Relaxed point defects in BaTi6O13 (P-1)

Each is one defect in a periodic cell, named by the atoms that it adds and removes. Nearby atoms may have rearranged, and its site needn't be the most stable one. Unless it was free, the lattice is the bulk crystal's, which may come from another functional.

F in place of one O atom (Ba6FO77Ti36, charge +1), loosely relaxed in r2SCAN:
120
Lattice="-4.8654 1.9494 9.3232 -6.4695 4.5915 -9.3516 -11.1086 -6.6417 0" pbc="T T T"
Ba -15.806 -1.588 -8.127
O -13.574 0.187 -8.006
Ti -8.527 2.625 -7.041
Ti -13.2 1.648 -6.869
O -7.769 4.287 -5.981
O -12.006 0.501 -5.924
O -7.278 1.48 -5.848
O -5.103 3.441 -5.814
O -14.118 -1.325 -5.736
O -9.945 2.41 -5.711
O -16.843 -0.439 -5.609
O -9.35 -0.389 -5.606
Ti -14.509 -2.834 -4.657
Ti -17.537 -2.1 -4.717
Ti -10.562 0.781 -4.706
Ti -15.038 -0.019 -4.637
Ti -7.542 0.019 -4.647
Ti -10.776 3.739 -4.601
O -15.705 -1.683 -3.737
O -11.523 2.141 -3.693
O -4.011 2.157 -3.651
O -18.432 -0.788 -3.619
O -10.946 -0.751 -3.62
O -16.341 1.082 -3.542
O -8.856 1.123 -3.528
O -6.672 3.083 -3.497
O -13.048 -2.602 -3.443
O -13.683 0.232 -3.382
O -6.189 0.276 -3.378
O -9.39 4.009 -3.436
Ti -11.972 -3.951 -2.604
Ti -8.291 2.632 -2.58
Ti -12.923 1.901 -2.338
Ti -5.405 1.946 -2.336
Ti -20.158 -1.087 -2.174
Ti -12.698 -1.063 -2.196
Ti -5.185 -1.004 -2.228
O -19.541 0.488 -1.383
O -12.059 0.524 -1.399
O -4.57 0.551 -1.38
O -10.771 -4.8 -1.306
O -11.485 -2.273 -1.32
O -14.624 1.788 -1.337
O -7.127 1.801 -1.309
O -7.839 4.332 -1.31
O -15.989 -3.337 -1.199
O -8.524 -3.3 -1.206
Ba -16.718 -0.531 -1.225
Ba -9.286 -0.485 -1.204
O -12.362 3.269 -1.221
O -13.231 -4.145 -1.101
O -6.592 -1.348 -1.079
O -17.093 2.435 -1.124
O -9.593 2.475 -1.099
O -14.058 -1.407 -1.041
O -10.428 5.197 -1.043
Ti -7.006 -2.998 -0.272
Ti -14.491 -3.112 -0.194
Ti -10.878 3.497 -0.2
Ti -11.56 -3.605 0.179
Ti -15.433 2.986 0.154
Ti -7.955 3.015 0.187
O -12.007 -5.305 1.032
O -15.857 1.261 1.005
O -8.381 1.306 1.023
O -12.842 -2.576 1.085
O -5.372 -2.531 1.064
O -9.211 4.044 1.088
O -10.08 -3.364 1.194
Ba -13.18 0.404 1.189
Ba -5.718 0.4 1.184
O -13.94 3.204 1.166
O -6.443 3.208 1.188
O -14.592 -4.441 1.303
O -15.303 -1.919 1.293
O -7.838 -1.889 1.275
O -10.96 2.182 1.304
O -11.681 4.697 1.283
O -17.849 -0.666 1.354
O -10.397 -0.602 1.369
O -2.904 -0.586 1.363
Ti -17.15 0.847 2.198
Ti -9.738 0.969 2.183
Ti -2.272 0.993 2.175
Ti -16.982 -2.074 2.281
Ti -9.546 -1.975 2.31
Ti -14.089 -2.768 2.592
Ti -10.496 3.846 2.587
O -8.755 -0.331 3.349
O -13.029 -4.114 3.431
F -6.128 -1.22 3.45
O -16.228 -0.38 3.352
O -9.392 2.51 3.422
O -15.757 -3.198 3.477
O -8.304 -3.14 3.5
O -13.589 -1.219 3.511
O -18.417 -2.256 3.625
O -10.948 -2.224 3.633
O -11.497 0.658 3.6
O -4.028 0.664 3.601
O -6.749 1.575 3.727
Ti -7.91 2.829 4.589
Ti -11.577 -3.848 4.656
Ti -11.886 -0.885 4.659
Ti -14.875 -0.112 4.658
Ti -7.483 -0.015 4.701
Ti -4.918 1.979 4.679
O -13.1 0.294 5.585
O -5.638 0.284 5.551
O -12.522 -2.503 5.683
O -8.351 1.239 5.728
O -17.339 -3.551 5.794
O -15.178 -1.583 5.829
O -7.701 -1.544 5.816
O -10.43 -0.617 5.879
O -14.694 -4.416 5.971
Ti -9.351 -1.96 6.721
Ti -13.936 -2.731 7.001
O -8.872 -0.286 8
Ba -6.619 1.496 8.133

F in place of one O atom (Ba6FO77Ti36, charge +1), loosely relaxed in HSE06:
120
Lattice="-4.8654 1.9494 9.3232 -6.4695 4.5915 -9.3516 -11.1086 -6.6417 0" pbc="T T T"
Ba -15.795 -1.565 -8.132
O -13.555 0.174 -8.028
Ti -8.514 2.626 -7.03
Ti -13.091 1.851 -6.738
O -7.729 4.301 -5.993
O -11.993 0.519 -5.927
O -7.257 1.465 -5.856
O -14.73 1.43 -5.849
O -5.089 3.434 -5.834
O -14.111 -1.329 -5.707
O -9.916 2.408 -5.699
O -16.816 -0.417 -5.6
O -9.356 -0.39 -5.59
Ti -14.544 -2.87 -4.709
Ti -17.53 -2.087 -4.707
Ti -10.553 0.781 -4.691
Ti -10.869 3.746 -4.686
Ti -15.013 -0.019 -4.646
Ti -7.537 0.017 -4.643
O -15.696 -1.689 -3.76
O -18.418 -0.779 -3.656
O -11.526 2.107 -3.668
O -4.038 2.145 -3.667
O -10.949 -0.744 -3.622
O -16.321 1.087 -3.535
O -8.85 1.125 -3.531
O -6.69 3.097 -3.507
O -13.072 -2.62 -3.421
O -6.217 0.259 -3.368
O -9.435 4 -3.446
O -13.652 0.251 -3.35
Ti -11.941 -3.986 -2.606
Ti -8.335 2.672 -2.626
Ti -13.036 2.023 -2.471
Ti -12.752 -1.179 -2.259
Ti -5.442 1.936 -2.324
Ti -20.222 -1.11 -2.195
Ti -5.252 -1.03 -2.175
O -19.582 0.471 -1.412
F -12.053 0.5 -1.359
O -4.612 0.546 -1.394
O -14.622 1.802 -1.353
O -10.768 -4.759 -1.318
O -11.499 -2.231 -1.332
O -7.139 1.845 -1.329
O -7.883 4.346 -1.341
O -15.961 -3.367 -1.201
O -8.485 -3.339 -1.187
Ba -16.752 -0.565 -1.239
Ba -9.218 -0.523 -1.237
O -12.341 3.178 -1.225
O -13.213 -4.127 -1.093
O -14.057 -1.414 -1.071
O -17.087 2.427 -1.114
O -9.599 2.46 -1.108
O -10.467 5.178 -1.066
O -6.592 -1.387 -1.03
Ti -14.489 -3.132 -0.183
Ti -7.03 -3.083 -0.157
Ti -10.868 3.469 -0.215
Ti -11.577 -3.578 0.179
Ti -15.428 2.992 0.159
Ti -7.951 3.02 0.163
O -11.989 -5.285 1.023
O -15.842 1.28 0.999
O -8.364 1.314 1.01
O -12.847 -2.568 1.069
O -5.362 -2.547 1.087
O -9.228 4.028 1.054
O -10.098 -3.339 1.185
Ba -13.193 0.416 1.243
Ba -5.692 0.439 1.209
O -13.951 3.233 1.161
O -6.474 3.274 1.17
O -14.566 -4.448 1.305
O -15.298 -1.94 1.295
O -7.817 -1.918 1.308
O -10.948 2.153 1.296
O -11.677 4.659 1.283
O -17.828 -0.644 1.369
O -10.346 -0.614 1.367
O -2.863 -0.576 1.382
Ti -17.184 0.932 2.146
Ti -9.711 0.968 2.147
Ti -2.222 1.001 2.164
Ti -17.006 -2.034 2.302
Ti -9.53 -1.997 2.315
Ti -14.113 -2.769 2.595
Ti -10.491 3.833 2.568
O -16.226 -0.358 3.347
O -8.748 -0.328 3.345
O -13.002 -4.1 3.408
O -9.381 2.506 3.396
O -15.749 -3.197 3.475
O -13.594 -1.226 3.507
O -6.11 -1.195 3.514
O -18.406 -2.247 3.639
O -10.925 -2.212 3.644
O -11.509 0.649 3.607
O -4.018 0.679 3.617
O -6.74 1.587 3.726
Ti -11.563 -3.841 4.632
Ti -14.91 -0.112 4.627
Ti -7.414 -0.025 4.582
Ti -7.962 2.782 4.641
Ti -11.896 -0.873 4.655
Ti -4.912 1.99 4.686
O -13.092 0.289 5.571
O -5.606 0.324 5.573
O -12.517 -2.513 5.677
O -8.323 1.24 5.684
O -17.345 -3.547 5.801
O -15.185 -1.568 5.826
O -7.703 -1.515 5.849
O -10.45 -0.617 5.897
O -14.705 -4.394 5.957
Ti -9.43 -1.962 6.753
Ti -13.906 -2.73 6.991
O -8.893 -0.284 8.005
Ba -6.658 1.459 8.103

F in place of one O atom (Ba6FO77Ti36, atomic moments summing to 0.9 μB), loosely relaxed in HSE06:
120
Lattice="-4.8654 1.9494 9.3232 -6.4695 4.5915 -9.3516 -11.1086 -6.6417 0" pbc="T T T"
Ba -15.805 -1.577 -8.136
O -13.575 0.17 -8.02
Ti -8.523 2.625 -7.026
Ti -13.098 1.859 -6.745
O -7.732 4.305 -5.994
O -12.006 0.524 -5.919
O -7.256 1.466 -5.859
O -14.739 1.432 -5.843
O -5.095 3.435 -5.836
O -14.118 -1.334 -5.714
O -9.909 2.41 -5.705
O -16.815 -0.421 -5.605
O -9.345 -0.399 -5.593
Ti -14.548 -2.868 -4.702
Ti -17.537 -2.092 -4.701
Ti -7.543 0.009 -4.655
Ti -10.568 0.79 -4.68
Ti -10.879 3.73 -4.663
Ti -15.031 -0.017 -4.649
O -15.708 -1.696 -3.757
O -18.418 -0.779 -3.653
O -11.48 2.113 -3.692
O -4.039 2.144 -3.672
O -10.948 -0.749 -3.627
O -16.321 1.072 -3.536
O -8.843 1.122 -3.53
O -6.694 3.095 -3.51
O -13.074 -2.624 -3.422
O -13.664 0.231 -3.353
O -6.219 0.252 -3.368
O -9.426 4.006 -3.449
Ti -11.935 -3.987 -2.612
Ti -8.343 2.665 -2.621
Ti -13.075 1.968 -2.463
Ti -12.743 -1.184 -2.255
Ti -5.441 1.915 -2.33
Ti -20.221 -1.104 -2.198
Ti -5.265 -1.057 -2.178
O -19.579 0.475 -1.411
F -12.005 0.465 -1.358
O -4.614 0.533 -1.4
O -10.768 -4.767 -1.318
O -11.494 -2.243 -1.334
O -14.639 1.781 -1.257
O -7.137 1.845 -1.33
O -7.877 4.352 -1.339
O -15.959 -3.378 -1.208
O -8.494 -3.336 -1.194
Ba -16.753 -0.551 -1.23
Ba -9.217 -0.531 -1.244
O -12.352 3.201 -1.199
O -13.214 -4.131 -1.094
O -14.056 -1.417 -1.073
O -17.096 2.437 -1.092
O -9.593 2.469 -1.11
O -10.464 5.19 -1.07
O -6.596 -1.388 -1.024
Ti -14.494 -3.139 -0.186
Ti -7.013 -3.113 -0.172
Ti -10.897 3.478 -0.228
Ti -11.583 -3.592 0.18
Ti -15.442 2.975 0.171
Ti -7.963 3.03 0.161
O -11.994 -5.288 1.025
O -15.859 1.281 1.04
O -8.369 1.316 1.005
O -12.849 -2.571 1.066
O -5.384 -2.543 1.091
O -9.221 4.036 1.062
O -10.105 -3.343 1.183
Ba -13.198 0.426 1.232
Ba -5.696 0.443 1.201
O -13.964 3.233 1.179
O -6.476 3.272 1.166
O -14.572 -4.453 1.296
O -15.299 -1.941 1.288
O -7.832 -1.912 1.32
O -10.954 2.155 1.294
O -11.677 4.661 1.281
O -17.835 -0.648 1.371
O -10.354 -0.613 1.36
O -2.865 -0.576 1.378
Ti -9.721 0.974 2.139
Ti -17.207 0.931 2.17
Ti -2.236 1.001 2.168
Ti -17.004 -2.037 2.296
Ti -9.531 -1.992 2.306
Ti -14.1 -2.758 2.598
Ti -10.489 3.836 2.565
O -8.761 -0.321 3.333
O -12.999 -4.096 3.405
O -16.232 -0.362 3.352
O -9.377 2.51 3.388
O -15.743 -3.192 3.468
O -13.6 -1.222 3.496
O -6.112 -1.184 3.499
O -18.408 -2.239 3.635
O -10.925 -2.215 3.646
O -11.506 0.653 3.603
O -4.01 0.681 3.605
O -6.723 1.607 3.714
Ti -11.55 -3.835 4.638
Ti -14.896 -0.104 4.613
Ti -7.423 -0.023 4.569
Ti -7.949 2.782 4.632
Ti -11.853 -0.867 4.691
Ti -4.897 1.98 4.667
O -13.09 0.286 5.572
O -5.594 0.336 5.565
O -12.517 -2.514 5.67
O -8.321 1.254 5.674
O -17.34 -3.541 5.797
O -15.181 -1.569 5.826
O -7.682 -1.436 5.82
O -10.452 -0.617 5.897
O -14.697 -4.392 5.953
Ti -9.296 -1.978 6.755
Ti -13.904 -2.722 6.988
O -8.883 -0.29 8.01
Ba -6.66 1.448 8.086

Te in place of one Ti atom (Ba6O78TeTi35, charge +2), loosely relaxed in r2SCAN:
120
Lattice="-4.8654 1.9494 9.3232 -6.4695 4.5915 -9.3516 -11.1086 -6.6417 0" pbc="T T T"
Ba -15.806 -1.577 -8.137
O -13.573 0.199 -8.022
Ti -8.525 2.634 -7.032
Ti -13.114 1.828 -6.746
O -7.75 4.293 -5.984
O -12.006 0.516 -5.911
O -14.762 1.436 -5.853
O -7.262 1.476 -5.863
O -5.114 3.442 -5.816
O -14.123 -1.321 -5.739
O -9.909 2.411 -5.683
O -16.875 -0.444 -5.567
O -9.351 -0.407 -5.602
Ti -14.477 -2.839 -4.67
Ti -17.496 -2.151 -4.743
Ti -7.524 0.024 -4.657
Ti -10.561 0.772 -4.685
Ti -10.958 3.718 -4.719
Ti -15.035 -0.018 -4.627
O -15.713 -1.698 -3.747
O -11.498 2.123 -3.658
O -4.01 2.159 -3.653
O -18.534 -0.797 -3.562
O -10.946 -0.76 -3.622
O -16.349 1.079 -3.533
O -8.853 1.092 -3.528
O -6.693 3.068 -3.518
O -13.036 -2.601 -3.45
O -13.685 0.229 -3.372
O -6.197 0.276 -3.371
O -9.412 4.031 -3.42
Ti -11.994 -3.964 -2.598
Ti -8.299 2.575 -2.595
Te -20.091 -1.077 -2.339
Ti -12.915 1.893 -2.329
Ti -5.392 1.944 -2.339
Ti -12.682 -1.065 -2.197
Ti -5.217 -1.026 -2.192
O -19.539 0.461 -1.41
O -12.053 0.519 -1.391
O -4.575 0.555 -1.388
O -7.818 4.391 -1.385
O -10.761 -4.795 -1.316
O -11.476 -2.279 -1.32
O -14.62 1.784 -1.322
O -7.137 1.832 -1.308
O -15.99 -3.332 -1.209
O -8.508 -3.3 -1.169
Ba -16.654 -0.508 -1.195
Ba -9.268 -0.524 -1.204
O -12.359 3.273 -1.218
O -13.228 -4.147 -1.105
O -17.088 2.43 -1.115
O -9.584 2.509 -1.116
O -10.39 5.228 -1.122
O -14.045 -1.415 -1.043
O -6.581 -1.369 -1.033
Ti -14.502 -3.109 -0.193
Ti -6.975 -3.065 -0.171
Ti -10.877 3.508 -0.21
Ti -11.571 -3.6 0.179
Ti -15.408 2.976 0.16
Ti -7.969 2.97 0.217
O -12.006 -5.303 1.024
O -15.856 1.277 1.013
O -8.388 1.312 1.034
O -12.84 -2.575 1.087
O -5.368 -2.538 1.089
O -9.205 4.056 1.071
O -10.077 -3.375 1.192
Ba -13.186 0.397 1.188
Ba -5.704 0.413 1.181
O -13.925 3.21 1.173
O -6.453 3.239 1.168
O -14.59 -4.438 1.302
O -15.303 -1.915 1.285
O -7.827 -1.876 1.312
O -17.859 -0.648 1.348
O -10.953 2.184 1.283
O -11.666 4.705 1.254
O -10.387 -0.622 1.37
O -2.903 -0.585 1.371
Ti -17.218 0.923 2.16
Ti -9.776 0.945 2.196
Ti -2.265 1.001 2.167
Ti -17.014 -2.032 2.289
Ti -9.511 -2.01 2.298
Ti -14.106 -2.762 2.584
Ti -10.486 3.838 2.56
O -16.25 -0.374 3.346
O -13.031 -4.113 3.43
O -8.778 -0.329 3.359
O -9.398 2.506 3.413
O -15.759 -3.189 3.48
O -13.592 -1.22 3.513
O -6.111 -1.192 3.522
O -18.428 -2.257 3.617
O -10.954 -2.242 3.638
O -11.488 0.654 3.59
O -4.025 0.677 3.601
O -6.719 1.588 3.716
Ti -11.568 -3.779 4.597
Ti -14.905 -0.109 4.601
Ti -4.995 1.972 4.611
Ti -7.955 2.785 4.627
Ti -11.901 -0.864 4.688
Ti -7.451 -0.089 4.651
O -13.082 0.293 5.588
O -5.619 0.317 5.593
O -12.524 -2.5 5.687
O -8.333 1.235 5.703
O -17.336 -3.549 5.786
O -15.165 -1.591 5.834
O -7.703 -1.549 5.832
O -10.432 -0.618 5.887
O -14.66 -4.448 5.968
Ti -9.357 -1.96 6.728
Ti -13.959 -2.603 6.997
O -8.871 -0.29 8.007
Ba -6.635 1.484 8.108

Te in place of one Ti atom (Ba6O78TeTi35), loosely relaxed in r2SCAN:
120
Lattice="-4.8654 1.9494 9.3232 -6.4695 4.5915 -9.3516 -11.1086 -6.6417 0" pbc="T T T"
Ba -15.832 -1.567 -8.093
O -13.583 0.19 -8.053
Ti -8.536 2.615 -7.024
Ti -13.079 1.848 -6.769
O -7.756 4.292 -5.977
O -12.02 0.498 -5.937
O -14.733 1.44 -5.877
O -14.103 -1.339 -5.753
O -7.288 1.471 -5.836
O -9.965 2.36 -5.757
O -5.099 3.434 -5.819
O -16.81 -0.431 -5.659
O -9.36 -0.415 -5.621
Ti -14.486 -2.869 -4.669
Ti -17.499 -2.116 -4.713
Ti -15.004 -0.018 -4.666
Ti -10.569 0.77 -4.704
Ti -10.898 3.731 -4.719
Ti -7.541 -0.004 -4.649
O -15.695 -1.682 -3.767
O -11.552 2.087 -3.698
O -4.033 2.159 -3.655
O -18.319 -0.761 -3.64
O -10.973 -0.756 -3.634
O -16.31 1.097 -3.575
O -8.865 1.048 -3.524
O -6.683 3.07 -3.493
O -9.437 3.746 -3.546
O -13.054 -2.604 -3.442
O -13.681 0.227 -3.381
O -6.197 0.261 -3.377
Ti -11.984 -3.959 -2.597
Ti -8.318 2.572 -2.611
Ti -12.913 1.89 -2.352
Ti -5.428 1.933 -2.316
Te -20.2 -1.075 -2.219
Ti -12.687 -1.066 -2.2
Ti -5.217 -1.028 -2.197
O -12.061 0.517 -1.391
O -4.565 0.545 -1.385
O -10.779 -4.759 -1.297
O -11.495 -2.257 -1.304
O -19.587 0.561 -1.345
O -14.632 1.775 -1.338
O -7.124 1.768 -1.291
O -7.81 4.322 -1.301
O -15.996 -3.337 -1.202
O -8.521 -3.23 -1.199
Ba -16.68 -0.512 -1.234
Ba -9.264 -0.52 -1.21
O -12.363 3.261 -1.226
O -13.238 -4.139 -1.104
O -14.066 -1.407 -1.052
O -17.094 2.435 -1.14
O -9.595 2.493 -1.097
O -6.571 -1.364 -1.034
O -10.487 5.243 -0.924
Ti -14.503 -3.102 -0.192
Ti -7.009 -3.073 -0.194
Ti -10.902 3.473 -0.174
Ti -15.417 2.96 0.145
Ti -11.574 -3.604 0.183
Ti -7.97 2.992 0.195
O -12.02 -5.298 1.035
O -15.867 1.265 0.991
O -8.399 1.291 1.031
O -12.855 -2.568 1.085
O -5.362 -2.542 1.073
O -13.93 3.202 1.149
O -9.221 4.014 1.109
O -10.077 -3.372 1.186
Ba -13.197 0.382 1.189
Ba -5.719 0.43 1.182
O -6.456 3.217 1.178
O -14.594 -4.437 1.307
O -15.311 -1.911 1.274
O -7.817 -1.874 1.294
O -17.872 -0.656 1.325
O -10.987 2.157 1.302
O -11.689 4.674 1.304
O -10.385 -0.627 1.362
O -2.907 -0.585 1.374
Ti -17.24 0.915 2.142
Ti -9.769 0.947 2.185
Ti -2.276 0.988 2.193
Ti -17.022 -2.044 2.28
Ti -9.507 -2.005 2.301
Ti -14.116 -2.774 2.587
Ti -10.5 3.839 2.599
O -16.263 -0.373 3.326
O -13.019 -4.103 3.428
O -15.787 -3.17 3.447
O -8.772 -0.335 3.358
O -9.423 2.488 3.429
O -13.603 -1.23 3.508
O -6.12 -1.178 3.499
O -18.436 -2.262 3.609
O -10.927 -2.218 3.622
O -11.504 0.64 3.583
O -3.996 0.694 3.609
O -6.754 1.588 3.717
Ti -11.522 -3.832 4.59
Ti -14.921 -0.106 4.594
Ti -7.426 -0.079 4.625
Ti -7.968 2.767 4.639
Ti -11.9 -0.891 4.668
Ti -4.969 2.016 4.656
O -13.09 0.283 5.576
O -5.578 0.338 5.597
O -12.503 -2.503 5.678
O -8.335 1.225 5.709
O -17.395 -3.529 5.791
O -7.693 -1.534 5.828
O -14.794 -4.141 5.891
O -15.195 -1.503 5.853
O -10.437 -0.614 5.881
Ti -9.347 -1.95 6.708
Ti -13.937 -2.616 6.971
O -8.867 -0.294 7.999
Ba -6.665 1.481 8.12

Te in place of one Ti atom (Ba6O78TeTi35, charge +1, atomic moments summing to 0.9 μB), loosely relaxed in r2SCAN:
120
Lattice="-4.8654 1.9494 9.3232 -6.4695 4.5915 -9.3516 -11.1086 -6.6417 0" pbc="T T T"
Ba -15.821 -1.571 -8.108
O -13.576 0.196 -8.032
Ti -8.531 2.627 -7.026
Ti -13.098 1.839 -6.748
O -7.755 4.293 -5.98
O -12.009 0.51 -5.919
O -14.748 1.438 -5.861
O -7.274 1.474 -5.848
O -5.106 3.438 -5.815
O -14.113 -1.33 -5.744
O -9.931 2.391 -5.709
O -16.841 -0.439 -5.614
O -9.353 -0.409 -5.608
Ti -14.487 -2.85 -4.671
Ti -17.502 -2.126 -4.729
Ti -7.533 0.011 -4.652
Ti -10.56 0.773 -4.688
Ti -10.927 3.726 -4.705
Ti -15.024 -0.018 -4.644
O -15.705 -1.69 -3.753
O -11.52 2.108 -3.669
O -4.02 2.158 -3.652
O -18.431 -0.781 -3.601
O -10.956 -0.759 -3.623
O -16.332 1.084 -3.549
O -8.858 1.083 -3.526
O -6.688 3.068 -3.506
O -9.43 3.927 -3.46
O -13.045 -2.603 -3.445
O -13.683 0.228 -3.375
O -6.197 0.267 -3.372
Ti -11.99 -3.959 -2.599
Ti -8.299 2.581 -2.594
Te -20.137 -1.075 -2.293
Ti -12.916 1.889 -2.337
Ti -5.408 1.939 -2.331
Ti -12.684 -1.065 -2.198
Ti -5.216 -1.026 -2.194
O -19.554 0.522 -1.371
O -12.057 0.516 -1.388
O -4.57 0.55 -1.385
O -10.767 -4.777 -1.308
O -11.484 -2.269 -1.313
O -14.628 1.775 -1.327
O -7.133 1.795 -1.303
O -7.805 4.342 -1.341
O -15.994 -3.337 -1.203
O -8.514 -3.255 -1.181
Ba -16.661 -0.511 -1.212
Ba -9.264 -0.515 -1.203
O -12.367 3.263 -1.215
O -13.232 -4.145 -1.102
O -17.091 2.434 -1.122
O -9.59 2.5 -1.1
O -14.054 -1.413 -1.046
O -6.573 -1.366 -1.029
O -10.447 5.233 -1.04
Ti -14.502 -3.107 -0.193
Ti -6.988 -3.066 -0.176
Ti -10.889 3.5 -0.198
Ti -11.572 -3.601 0.181
Ti -15.412 2.971 0.155
Ti -7.969 2.988 0.209
O -12.014 -5.3 1.03
O -15.86 1.271 1.005
O -8.392 1.304 1.033
O -12.847 -2.573 1.088
O -5.364 -2.54 1.086
O -9.212 4.045 1.087
O -10.077 -3.372 1.19
Ba -13.188 0.39 1.19
Ba -5.715 0.42 1.184
O -13.929 3.204 1.168
O -6.453 3.227 1.179
O -14.593 -4.438 1.305
O -15.307 -1.914 1.283
O -7.821 -1.876 1.308
O -17.861 -0.651 1.341
O -10.966 2.175 1.3
O -11.678 4.693 1.278
O -10.387 -0.623 1.367
O -2.907 -0.585 1.374
Ti -17.225 0.921 2.156
Ti -9.771 0.95 2.189
Ti -2.272 0.995 2.178
Ti -17.016 -2.039 2.289
Ti -9.512 -2.004 2.303
Ti -14.111 -2.766 2.586
Ti -10.495 3.838 2.577
O -16.254 -0.372 3.34
O -13.028 -4.11 3.431
O -8.778 -0.334 3.361
O -9.406 2.5 3.421
O -15.769 -3.184 3.472
O -13.597 -1.224 3.511
O -6.115 -1.187 3.519
O -18.429 -2.259 3.617
O -10.94 -2.232 3.634
O -11.496 0.649 3.589
O -4.015 0.684 3.606
O -6.737 1.584 3.722
Ti -11.552 -3.808 4.6
Ti -14.911 -0.11 4.603
Ti -7.444 -0.087 4.64
Ti -4.982 1.987 4.636
Ti -7.959 2.778 4.634
Ti -11.9 -0.877 4.681
O -13.088 0.287 5.585
O -5.606 0.324 5.597
O -12.517 -2.503 5.683
O -8.336 1.231 5.708
O -17.361 -3.54 5.791
O -15.179 -1.562 5.839
O -7.7 -1.546 5.835
O -14.72 -4.336 5.949
O -10.435 -0.618 5.888
Ti -9.353 -1.958 6.723
Ti -13.944 -2.603 7.001
O -8.868 -0.294 8.006
Ba -6.651 1.482 8.117

Te in place of one Ti atom (Ba6O78TeTi35, charge +2), loosely relaxed in HSE06:
120
Lattice="-4.8654 1.9494 9.3232 -6.4695 4.5915 -9.3516 -11.1086 -6.6417 0" pbc="T T T"
Ba -15.792 -1.568 -8.123
O -13.555 0.186 -8.018
Ti -8.525 2.631 -7.029
Ti -13.122 1.824 -6.737
O -7.733 4.296 -5.985
O -11.993 0.52 -5.922
O -14.756 1.423 -5.854
O -7.253 1.463 -5.867
O -5.118 3.435 -5.819
O -14.135 -1.326 -5.717
O -9.902 2.419 -5.679
O -9.35 -0.399 -5.592
O -16.884 -0.44 -5.544
Ti -14.481 -2.836 -4.671
Ti -17.502 -2.152 -4.747
Ti -7.52 0.017 -4.656
Ti -10.563 0.771 -4.687
Ti -10.963 3.717 -4.727
Ti -15.037 -0.023 -4.616
O -15.715 -1.704 -3.753
O -11.508 2.114 -3.668
O -4.021 2.146 -3.661
O -18.545 -0.794 -3.573
O -10.938 -0.752 -3.638
O -16.35 1.086 -3.523
O -8.85 1.099 -3.522
O -6.697 3.076 -3.519
O -13.053 -2.605 -3.436
O -13.705 0.226 -3.368
O -6.214 0.268 -3.372
O -9.424 4.023 -3.42
Ti -11.993 -3.961 -2.609
Ti -8.295 2.579 -2.604
Te -20.102 -1.086 -2.347
Ti -12.913 1.895 -2.33
Ti -5.392 1.941 -2.342
Ti -12.72 -1.076 -2.177
Ti -5.253 -1.037 -2.177
O -19.57 0.464 -1.418
O -12.088 0.513 -1.403
O -4.611 0.548 -1.401
O -7.821 4.4 -1.388
O -10.764 -4.765 -1.328
O -11.493 -2.262 -1.322
O -14.62 1.817 -1.332
O -7.14 1.859 -1.32
O -15.966 -3.365 -1.204
O -8.49 -3.323 -1.169
Ba -16.664 -0.518 -1.205
Ba -9.277 -0.537 -1.217
O -12.332 3.247 -1.213
O -13.217 -4.139 -1.098
O -17.081 2.44 -1.107
O -9.572 2.515 -1.108
O -10.401 5.223 -1.121
O -14.061 -1.424 -1.034
O -6.597 -1.379 -1.029
Ti -14.495 -3.129 -0.187
Ti -6.967 -3.08 -0.166
Ti -10.862 3.503 -0.212
Ti -11.579 -3.58 0.175
Ti -15.415 2.994 0.155
Ti -7.973 2.976 0.217
O -11.986 -5.294 1.018
O -15.842 1.284 1.007
O -8.369 1.316 1.031
O -12.849 -2.583 1.08
O -5.377 -2.546 1.08
O -9.208 4.048 1.063
O -10.099 -3.346 1.189
Ba -13.172 0.411 1.202
Ba -5.688 0.414 1.19
O -13.948 3.237 1.169
O -6.472 3.265 1.168
O -14.569 -4.453 1.305
O -15.305 -1.948 1.297
O -7.828 -1.909 1.325
O -10.931 2.172 1.285
O -11.66 4.675 1.265
O -17.825 -0.64 1.365
O -10.355 -0.614 1.383
O -2.863 -0.578 1.384
Ti -17.18 0.934 2.148
Ti -9.741 0.955 2.178
Ti -2.224 1.011 2.151
Ti -17.018 -2.033 2.295
Ti -9.514 -2.01 2.303
Ti -14.111 -2.76 2.592
Ti -10.489 3.835 2.567
O -16.232 -0.366 3.345
O -13.018 -4.107 3.418
O -8.762 -0.325 3.359
O -9.382 2.51 3.401
O -15.753 -3.201 3.48
O -13.594 -1.224 3.505
O -6.112 -1.2 3.516
O -18.42 -2.247 3.631
O -11.495 0.651 3.604
O -4.04 0.672 3.612
O -10.948 -2.237 3.651
O -6.718 1.595 3.726
Ti -11.574 -3.776 4.6
Ti -14.907 -0.1 4.597
Ti -7.457 -0.084 4.648
Ti -4.998 1.964 4.605
Ti -7.959 2.783 4.63
Ti -11.901 -0.86 4.686
O -13.083 0.288 5.575
O -5.623 0.31 5.579
O -12.537 -2.504 5.674
O -8.324 1.24 5.686
O -17.333 -3.544 5.793
O -15.172 -1.574 5.838
O -7.71 -1.538 5.832
O -10.445 -0.622 5.899
O -14.677 -4.454 5.968
Ti -9.351 -1.958 6.72
Ti -13.961 -2.591 6.995
O -8.889 -0.276 8.003
Ba -6.646 1.469 8.097
